Relaxed crystal structures

Cs2MgF4 (I4/mmm), relaxed in r2SCAN:
{"group": "I4/mmm", "cell": {"a": 4.181, "c": 14.732}, "sites": [["Cs", "4e", 0, 0, 0.35], ["Mg", "2a", 0, 0, 0], ["F", "4c", 0, 0.5, 0], ["F", "4e", 0, 0, 0.1337]]}

Rb2CaF4 (I4/mmm), relaxed in r2SCAN:
{"group": "I4/mmm", "cell": {"a": 4.418, "c": 14.049}, "sites": [["Rb", "4e", 0, 0, 0.3528], ["Ca", "2a", 0, 0, 0], ["F", "4c", 0, 0.5, 0], ["F", "4e", 0, 0, 0.1595]]}

Ba2MgO2I2 (I4/mmm), relaxed in r2SCAN:
{"group": "I4/mmm", "cell": {"a": 4.311, "c": 20.112}, "sites": [["Ba", "4e", 0, 0, 0.4144], ["Mg", "2a", 0, 0, 0], ["O", "4c", 0, 0.5, 0], ["I", "4e", 0, 0, 0.1696]]}

Cs2MgBr2Cl2 (I4/mmm), relaxed in r2SCAN:
{"group": "I4/mmm", "cell": {"a": 5.392, "c": 16.903}, "sites": [["Cs", "4e", 0, 0, 0.3531], ["Mg", "2a", 0, 0, 0], ["Br", "4c", 0, 0.5, 0], ["Cl", "4e", 0, 0, 0.1471]]}

Cs2MgI2Cl2 (I4/mmm), relaxed in r2SCAN:
{"group": "I4/mmm", "cell": {"a": 5.317, "c": 18.546}, "sites": [["Cs", "4e", 0, 0, 0.3698], ["Mg", "2a", 0, 0, 0], ["Cl", "4c", 0, 0.5, 0], ["I", "4e", 0, 0, 0.1563]]}

Cs2MgBr2Cl2 (I4/mmm), relaxed in r2SCAN:
{"group": "I4/mmm", "cell": {"a": 5.172, "c": 17.658}, "sites": [["Cs", "4e", 0, 0, 0.3606], ["Mg", "2a", 0, 0, 0], ["Cl", "4c", 0, 0.5, 0], ["Br", "4e", 0, 0, 0.1511]]}

K2CaF4 (I4/mmm), relaxed in r2SCAN:
{"group": "I4/mmm", "cell": {"a": 4.381, "c": 13.405}, "sites": [["K", "4e", 0, 0, 0.3539], ["Ca", "2a", 0, 0, 0], ["F", "4c", 0, 0.5, 0], ["F", "4e", 0, 0, 0.166]]}

Cs2SrF4 (I4/mmm), relaxed in revTPSS:
{"group": "I4/mmm", "cell": {"a": 4.779, "c": 15.017}, "sites": [["Cs", "4e", 0, 0, 0.352], ["Sr", "2a", 0, 0, 0], ["F", "4c", 0, 0.5, 0], ["F", "4e", 0, 0, 0.1604]]}

Rb2MgBr2Cl2 (I4/mmm), relaxed in r2SCAN:
{"group": "I4/mmm", "cell": {"a": 5.33, "c": 16.086}, "sites": [["Rb", "4e", 0, 0, 0.3556], ["Mg", "2a", 0, 0, 0], ["Br", "4c", 0, 0.5, 0], ["Cl", "4e", 0, 0, 0.1543]]}
